Relaxed surfaces of AsCu3Te4 (I-42m)

Miller indices refer to the conventional cell with roughly a = 6.0 Å, c = 11.8 Å. A slab's termination, or an adsorbate's site, needn't be the most stable one. Unless it was free, the lattice is the bulk crystal's, which may come from another functional.

A (112) slab (3 As, 9 Cu and 12 Te atoms), relaxed in RPBE with the first 8 atoms held:
24
Lattice="7.4458 0 0 0 8.6559 0 0 0 22.2302" pbc="T T F"
Te 5.019 0 10.675
Te 1.117 2.249 10.652
Te 1.117 6.407 10.652
Te 4.92 4.328 10.813
As 2.414 0 11.578
Cu 6.137 2.164 11.578
Cu 2.414 4.328 11.578
Cu 6.137 6.492 11.578
Te 3.632 2.141 7.1
Te 3.632 6.515 7.1
Te 7.443 4.328 7.21
Te 7.39 0 7.388
Cu 4.881 0 8.027
Cu 1.187 2.159 8.03
Cu 1.187 6.497 8.03
As 4.886 4.328 8.09
Te 6.076 2.199 14.207
Te 2.292 4.328 14.208
Te 6.076 6.457 14.207
Te 2.413 0 14.478
Cu 7.333 0 14.615
Cu 3.591 2.216 14.669
Cu 3.591 6.44 14.669
As 7.313 4.328 15.347

A (112) slab with O added as an adsorbate (3 As, 9 Cu, 1 O and 12 Te atoms), relaxed in RPBE with the first 16 atoms held:
25
Lattice="7.4458 0 0 0 8.6559 0 0 0 22.2302" pbc="T T F"
Te 3.632 2.141 5.85
Te 3.632 6.515 5.85
Te 7.443 4.328 5.96
Te 7.39 0 6.138
Cu 4.881 0 6.777
Cu 1.187 2.159 6.78
As 4.886 4.328 6.84
Cu 1.187 6.497 6.78
Te 5.019 0 9.425
Te 1.117 2.249 9.402
Te 1.117 6.407 9.402
Te 4.92 4.328 9.563
As 2.414 0 10.328
Cu 6.137 2.164 10.328
Cu 2.414 4.328 10.328
Cu 6.137 6.492 10.328
Te 6.032 2.105 12.934
Te 2.429 4.329 12.94
Te 6.032 6.549 12.934
Te 2.377 0.001 13.238
Cu 7.319 -0.001 13.408
Cu 3.588 2.182 13.455
Cu 3.588 6.477 13.456
As 7.318 4.326 14.053
O 7.323 4.325 15.701

A (112) slab with O added as an adsorbate (3 As, 9 Cu, 1 O and 12 Te atoms), relaxed in RPBE with the first 16 atoms held:
25
Lattice="7.4458 0 0 0 8.6559 0 0 0 22.2302" pbc="T T F"
Te 3.632 2.141 5.85
Te 3.632 6.515 5.85
Te 7.443 4.328 5.96
Te 7.39 0 6.138
Cu 4.881 0 6.777
Cu 1.187 2.159 6.78
As 4.886 4.328 6.84
Cu 1.187 6.497 6.78
Te 5.019 0 9.425
Te 1.117 2.249 9.402
Te 1.117 6.407 9.402
Te 4.92 4.328 9.563
As 2.414 0 10.328
Cu 6.137 2.164 10.328
Cu 2.414 4.328 10.328
Cu 6.137 6.492 10.328
Te 5.892 1.966 12.926
Te 6.033 6.365 12.942
Te 2.269 4.3 12.966
Cu 7.232 8.543 13.226
Te 2.305 8.572 13.181
Cu 3.453 2.128 13.402
Cu 3.553 6.402 13.405
O 6.683 3.176 14.493
As 0.086 4.722 14.507

A (102) slab (4 As, 12 Cu and 16 Te atoms), relaxed in RPBE:
32
Lattice="6.1207 0 0 0 17.2245 0 0 0 20.9164" pbc="T T F"
Te 1.51 0.057 7.113
As 3.286 2.039 7.145
Te 1.602 4.095 7.162
Te 1.432 8.459 7.195
Te 1.721 12.957 7.264
Cu 2.699 6.305 7.756
Cu 2.593 10.664 7.774
Cu 2.782 15.19 7.792
Cu 0.152 0.01 9.35
Cu 0.076 4.098 9.252
Te 4.572 10.858 9.344
Cu 0.188 12.834 9.321
Te 4.823 15.012 9.295
Te 4.642 6.191 9.388
As 0.028 8.502 9.443
Te 4.623 2.05 9.497
Te 1.563 4.212 11.419
Te 1.582 0.071 11.529
As 3.089 14.985 11.474
Cu 3.212 6.252 11.567
Te 1.762 8.475 11.621
Cu 3.248 10.653 11.595
Te 1.511 12.628 11.573
Cu 3.137 2.164 11.664
Cu 5.843 8.296 13.125
Cu 5.653 12.823 13.142
Cu 5.759 17.181 13.161
Te 4.781 10.53 13.652
Te 4.492 15.028 13.722
Te 4.663 2.167 13.755
As 0.225 4.223 13.771
Te 4.57 6.205 13.803

A (102) slab with O added as an adsorbate (4 As, 12 Cu, 1 O and 16 Te atoms), relaxed in RPBE with the first 16 atoms held:
33
Lattice="6.1207 0 0 0 17.2245 0 0 0 20.9164" pbc="T T F"
Te 1.51 0.057 5.863
As 3.286 2.039 5.895
Te 1.602 4.095 5.912
Te 1.432 8.459 5.945
Te 1.721 12.957 6.014
Cu 2.699 6.305 6.506
Cu 2.593 10.664 6.524
Cu 2.782 15.19 6.542
Cu 0.076 4.098 8.002
Te 4.823 15.012 8.045
Cu 0.152 0.01 8.1
Te 4.642 6.191 8.138
Te 4.572 10.858 8.094
Cu 0.188 12.834 8.071
Te 4.623 2.05 8.247
As 0.028 8.502 8.193
Te 1.637 4.177 10.107
As 3.09 14.975 10.22
Te 1.588 0.071 10.275
Cu 3.249 10.638 10.347
Te 1.519 12.61 10.31
Cu 3.266 6.226 10.371
Te 1.766 8.456 10.361
Cu 3.197 2.135 10.485
Cu 5.853 8.289 11.858
Cu 5.666 12.81 11.878
Cu 5.776 17.133 11.911
Te 4.778 10.526 12.401
As 0.166 4.232 12.482
Te 4.483 14.994 12.47
Te 4.637 2.046 12.597
Te 4.505 6.311 12.64
O 1.21 4.27 13.761

A (102) slab with O added as an adsorbate (4 As, 12 Cu, 1 O and 16 Te atoms), relaxed in RPBE with the first 16 atoms held:
33
Lattice="6.1207 0 0 0 17.2245 0 0 0 20.9164" pbc="T T F"
Te 1.51 0.057 5.863
As 3.286 2.039 5.895
Te 1.602 4.095 5.912
Te 1.432 8.459 5.945
Te 1.721 12.957 6.014
Cu 2.699 6.305 6.506
Cu 2.593 10.664 6.524
Cu 2.782 15.19 6.542
Cu 0.076 4.098 8.002
Te 4.823 15.012 8.045
Cu 0.152 0.01 8.1
Te 4.642 6.191 8.138
Te 4.572 10.858 8.094
Cu 0.188 12.834 8.071
Te 4.623 2.05 8.247
As 0.028 8.502 8.193
Te 1.583 4.203 10.172
As 3.051 14.942 10.207
Te 1.539 0.054 10.343
Cu 3.203 6.24 10.295
Te 1.522 12.6 10.294
Te 1.77 8.481 10.367
Cu 3.276 10.64 10.36
Cu 3.167 2.145 10.457
Cu 5.657 12.768 11.845
Cu 5.85 8.304 11.86
Cu 5.686 16.94 11.872
Te 4.762 10.513 12.447
Te 4.559 6.237 12.541
Te 4.352 14.857 12.499
Te 4.41 1.736 12.661
As 0.535 4.58 12.69
O 5.97 3.01 13.176
